Relaxed surfaces of Mn2Mg3Ti5N10 (P21/m)

Miller indices refer to the conventional cell with roughly a = 25.9 Å, b = 3.0 Å, c = 6.0 Å, beta = 125.2°. A slab's termination, or an adsorbate's site, needn't be the most stable one. Unless it was free, the lattice is the bulk crystal's, which may come from another functional.

A (100) slab with H added as an adsorbate (1 H, 12 Mg, 8 Mn, 40 N and 20 Ti atoms, net moment 1 μB), relaxed in r2SCAN with the first 64 atoms held:
81
Lattice="5.9964 0 0 0.0052 6.0338 0 0 0 33.7738" pbc="T T F"
N 0.753 2.417 6.15
N 3.751 2.417 6.15
Mg 2.254 4.018 6.068
Mg 5.252 4.018 6.068
N 0.756 5.612 6.156
N 3.755 5.612 6.156
Ti 2.248 0.997 6.269
Ti 5.246 0.997 6.269
N 2.25 1.003 8.209
N 5.249 1.003 8.209
Ti 0.753 2.577 8.268
Ti 3.752 2.577 8.268
N 2.253 4.019 8.264
N 5.252 4.019 8.264
Ti 0.755 5.466 8.282
Ti 3.753 5.466 8.282
N 0.754 2.576 10.325
N 3.752 2.576 10.325
Mg 2.251 1.012 10.399
Mg 5.25 1.012 10.399
Ti 2.254 4.007 10.388
Ti 5.252 4.007 10.388
N 0.756 5.473 10.366
N 3.754 5.473 10.366
Mg 0.754 2.459 12.477
Mg 3.752 2.459 12.477
N 2.255 4.031 12.51
N 5.253 4.031 12.51
Ti 0.756 5.498 12.488
Ti 3.755 5.498 12.488
N 2.251 0.895 12.551
N 5.249 0.895 12.551
Ti 2.252 0.954 14.613
Ti 5.251 0.954 14.613
N 0.754 2.476 14.648
N 3.752 2.476 14.648
Ti 2.254 3.987 14.61
Ti 5.252 3.987 14.61
N 0.757 5.487 14.599
N 3.755 5.487 14.599
N 2.251 1.038 16.695
N 5.249 1.038 16.695
N 2.254 3.92 16.735
N 5.252 3.92 16.735
Ti 0.757 2.457 16.752
Ti 3.755 2.457 16.752
Mg 0.756 5.498 16.776
Mg 3.754 5.498 16.776
N 0.753 2.52 18.837
N 3.752 2.52 18.837
Mg 2.251 0.928 18.882
Mg 5.249 0.928 18.882
Ti 2.255 3.969 18.905
Ti 5.253 3.969 18.905
N 0.757 5.385 18.936
N 3.755 5.385 18.936
N 2.256 3.98 20.94
N 5.254 3.98 20.94
N 2.248 0.864 21.038
N 5.246 0.864 21.038
Mn 0.745 2.397 20.975
Mn 3.743 2.397 20.975
Mn 0.76 5.452 20.975
Mn 3.759 5.452 20.975
Mn 5.245 0.849 23.017
N 0.745 5.474 23.028
N 3.782 5.452 23.019
Mn 2.25 0.849 23.078
N 3.763 2.324 23.14
N 0.72 2.356 23.139
Mn 2.252 3.995 23.054
Mn 5.253 3.968 23.067
Ti 0.764 2.449 25.039
Ti 3.693 2.422 25.038
N 2.259 0.955 25.121
N 5.254 3.799 25.149
N 2.252 3.779 25.248
Mg 0.763 5.412 25.228
Mg 3.758 5.402 25.229
N 5.256 0.944 25.673
H 5.251 1.011 26.701

A (100) slab (12 Mg, 8 Mn, 40 N and 20 Ti atoms), relaxed in r2SCAN with the first 64 atoms held:
80
Lattice="5.9964 0 0 0.0052 6.0338 0 0 0 33.7738" pbc="T T F"
N 0.753 2.417 6.15
N 3.751 2.417 6.15
Mg 2.254 4.018 6.068
Mg 5.252 4.018 6.068
N 0.756 5.612 6.156
N 3.755 5.612 6.156
Ti 2.248 0.997 6.269
Ti 5.246 0.997 6.269
N 2.25 1.003 8.209
N 5.249 1.003 8.209
Ti 0.753 2.577 8.268
Ti 3.752 2.577 8.268
N 2.253 4.019 8.264
N 5.252 4.019 8.264
Ti 0.755 5.466 8.282
Ti 3.753 5.466 8.282
N 0.754 2.576 10.325
N 3.752 2.576 10.325
Mg 2.251 1.012 10.399
Mg 5.25 1.012 10.399
Ti 2.254 4.007 10.388
Ti 5.252 4.007 10.388
N 0.756 5.473 10.366
N 3.754 5.473 10.366
Mg 0.754 2.459 12.477
Mg 3.752 2.459 12.477
N 2.255 4.031 12.51
N 5.253 4.031 12.51
Ti 0.756 5.498 12.488
Ti 3.755 5.498 12.488
N 2.251 0.895 12.551
N 5.249 0.895 12.551
Ti 2.252 0.954 14.613
Ti 5.251 0.954 14.613
N 0.754 2.476 14.648
N 3.752 2.476 14.648
Ti 2.254 3.987 14.61
Ti 5.252 3.987 14.61
N 0.757 5.487 14.599
N 3.755 5.487 14.599
N 2.251 1.038 16.695
N 5.249 1.038 16.695
N 2.254 3.92 16.735
N 5.252 3.92 16.735
Ti 0.757 2.457 16.752
Ti 3.755 2.457 16.752
Mg 0.756 5.498 16.776
Mg 3.754 5.498 16.776
N 0.753 2.52 18.837
N 3.752 2.52 18.837
Mg 2.251 0.928 18.882
Mg 5.249 0.928 18.882
Ti 2.255 3.969 18.905
Ti 5.253 3.969 18.905
N 0.757 5.385 18.936
N 3.755 5.385 18.936
N 2.256 3.98 20.94
N 5.254 3.98 20.94
N 2.248 0.864 21.038
N 5.246 0.864 21.038
Mn 0.745 2.397 20.975
Mn 3.743 2.397 20.975
Mn 0.76 5.452 20.975
Mn 3.759 5.452 20.975
Mn 2.253 0.847 23.038
Mn 5.251 0.847 23.037
Mn 2.252 3.976 23.028
Mn 5.25 3.976 23.028
N 3.8 5.447 22.973
N 0.799 5.45 22.973
N 0.677 2.392 23.058
N 3.678 2.387 23.058
Ti 0.652 2.41 24.96
Ti 3.65 2.408 24.96
N 2.273 0.969 25.087
N 5.271 0.969 25.086
N 2.274 3.83 25.108
N 5.272 3.831 25.107
Mg 0.787 5.419 25.153
Mg 3.785 5.418 25.153

A (100) slab with OH added as an adsorbate (1 H, 12 Mg, 8 Mn, 40 N, 1 O and 20 Ti atoms), relaxed in r2SCAN with the first 64 atoms held:
82
Lattice="5.9964 0 0 0.0052 6.0338 0 0 0 33.7738" pbc="T T F"
Mg 0.781 5.424 6.121
Mg 3.779 5.424 6.121
N 2.269 0.974 6.186
N 5.268 0.974 6.186
N 2.269 3.837 6.168
N 5.267 3.837 6.168
Ti 0.643 2.414 6.314
Ti 3.641 2.414 6.314
Mn 2.252 0.848 8.235
Mn 5.251 0.848 8.235
N 0.657 2.401 8.215
N 3.656 2.401 8.215
Mn 2.25 3.979 8.246
Mn 5.248 3.979 8.246
N 0.81 5.447 8.301
N 3.809 5.447 8.301
N 2.248 0.864 10.236
N 5.246 0.864 10.236
Mn 0.745 2.397 10.298
Mn 3.743 2.397 10.298
N 2.256 3.98 10.333
N 5.254 3.98 10.333
Mn 0.76 5.452 10.298
Mn 3.759 5.452 10.298
N 0.757 5.385 12.337
N 3.755 5.385 12.337
Mg 2.251 0.928 12.391
Mg 5.249 0.928 12.391
N 0.753 2.52 12.436
N 3.752 2.52 12.436
Ti 2.255 3.969 12.369
Ti 5.253 3.969 12.369
Ti 0.757 2.457 14.522
Ti 3.755 2.457 14.522
N 2.254 3.92 14.539
N 5.252 3.92 14.539
Mg 0.756 5.498 14.498
Mg 3.754 5.498 14.498
N 2.251 1.038 14.579
N 5.249 1.038 14.579
N 0.754 2.476 16.626
N 3.752 2.476 16.626
Ti 2.252 0.954 16.66
Ti 5.251 0.954 16.66
Ti 2.254 3.987 16.664
Ti 5.252 3.987 16.664
N 0.757 5.487 16.675
N 3.755 5.487 16.675
N 2.251 0.895 18.723
N 5.249 0.895 18.723
Mg 0.754 2.459 18.796
Mg 3.752 2.459 18.796
N 2.255 4.031 18.764
N 5.253 4.031 18.764
Ti 0.756 5.498 18.786
Ti 3.755 5.498 18.786
Mg 2.251 1.012 20.875
Mg 5.25 1.012 20.875
N 0.754 2.576 20.948
N 3.752 2.576 20.948
Ti 2.254 4.007 20.885
Ti 5.252 4.007 20.885
N 0.756 5.473 20.908
N 3.754 5.473 20.908
N 2.253 1 23.04
Ti 0.802 2.525 23.029
Ti 3.711 2.526 23.026
N 2.254 4.016 23.025
N 5.249 4.021 22.973
Ti 0.799 5.512 23.026
Ti 3.713 5.511 23.021
N 5.257 1.001 23.07
Ti 5.291 1.004 25.001
N 0.724 2.428 25.089
N 3.754 2.423 25.085
N 0.725 5.602 25.074
N 3.752 5.61 25.078
Mg 2.238 4.016 25.225
Mg 5.237 4.018 25.167
Ti 2.313 0.998 25.375
O 2.265 0.989 27.23
H 1.472 1.065 27.763

A (100) slab with OH added as an adsorbate (1 H, 12 Mg, 8 Mn, 40 N, 1 O and 20 Ti atoms), relaxed in r2SCAN with the first 64 atoms held:
82
Lattice="5.9964 0 0 0.0052 6.0338 0 0 0 33.7738" pbc="T T F"
Mg 0.781 5.424 6.121
Mg 3.779 5.424 6.121
N 2.269 0.974 6.186
N 5.268 0.974 6.186
N 2.269 3.837 6.168
N 5.267 3.837 6.168
Ti 0.643 2.414 6.314
Ti 3.641 2.414 6.314
Mn 2.252 0.848 8.235
Mn 5.251 0.848 8.235
N 0.657 2.401 8.215
N 3.656 2.401 8.215
Mn 2.25 3.979 8.246
Mn 5.248 3.979 8.246
N 0.81 5.447 8.301
N 3.809 5.447 8.301
N 2.248 0.864 10.236
N 5.246 0.864 10.236
Mn 0.745 2.397 10.298
Mn 3.743 2.397 10.298
N 2.256 3.98 10.333
N 5.254 3.98 10.333
Mn 0.76 5.452 10.298
Mn 3.759 5.452 10.298
N 0.757 5.385 12.337
N 3.755 5.385 12.337
Mg 2.251 0.928 12.391
Mg 5.249 0.928 12.391
N 0.753 2.52 12.436
N 3.752 2.52 12.436
Ti 2.255 3.969 12.369
Ti 5.253 3.969 12.369
Ti 0.757 2.457 14.522
Ti 3.755 2.457 14.522
N 2.254 3.92 14.539
N 5.252 3.92 14.539
Mg 0.756 5.498 14.498
Mg 3.754 5.498 14.498
N 2.251 1.038 14.579
N 5.249 1.038 14.579
N 0.754 2.476 16.626
N 3.752 2.476 16.626
Ti 2.252 0.954 16.66
Ti 5.251 0.954 16.66
Ti 2.254 3.987 16.664
Ti 5.252 3.987 16.664
N 0.757 5.487 16.675
N 3.755 5.487 16.675
N 2.251 0.895 18.723
N 5.249 0.895 18.723
Mg 0.754 2.459 18.796
Mg 3.752 2.459 18.796
N 2.255 4.031 18.764
N 5.253 4.031 18.764
Ti 0.756 5.498 18.786
Ti 3.755 5.498 18.786
Mg 2.251 1.012 20.875
Mg 5.25 1.012 20.875
N 0.754 2.576 20.948
N 3.752 2.576 20.948
Ti 2.254 4.007 20.885
Ti 5.252 4.007 20.885
N 0.756 5.473 20.908
N 3.754 5.473 20.908
Ti 0.754 2.599 23.049
Ti 3.751 2.582 23.04
N 2.252 4.023 22.996
N 5.254 4.023 22.997
Ti 0.756 5.45 23.046
Ti 3.754 5.465 23.032
N 2.232 1.005 23.056
N 5.268 1.005 23.056
Ti 2.247 1.004 24.989
Ti 5.25 1.003 24.988
N 3.752 2.354 25.009
N 3.754 5.674 24.984
N 0.753 2.424 25.133
N 0.757 5.609 25.112
Mg 2.352 4.033 25.543
Mg 5.156 4.031 25.538
O 3.758 4.098 27.055
H 3.772 3.428 27.742
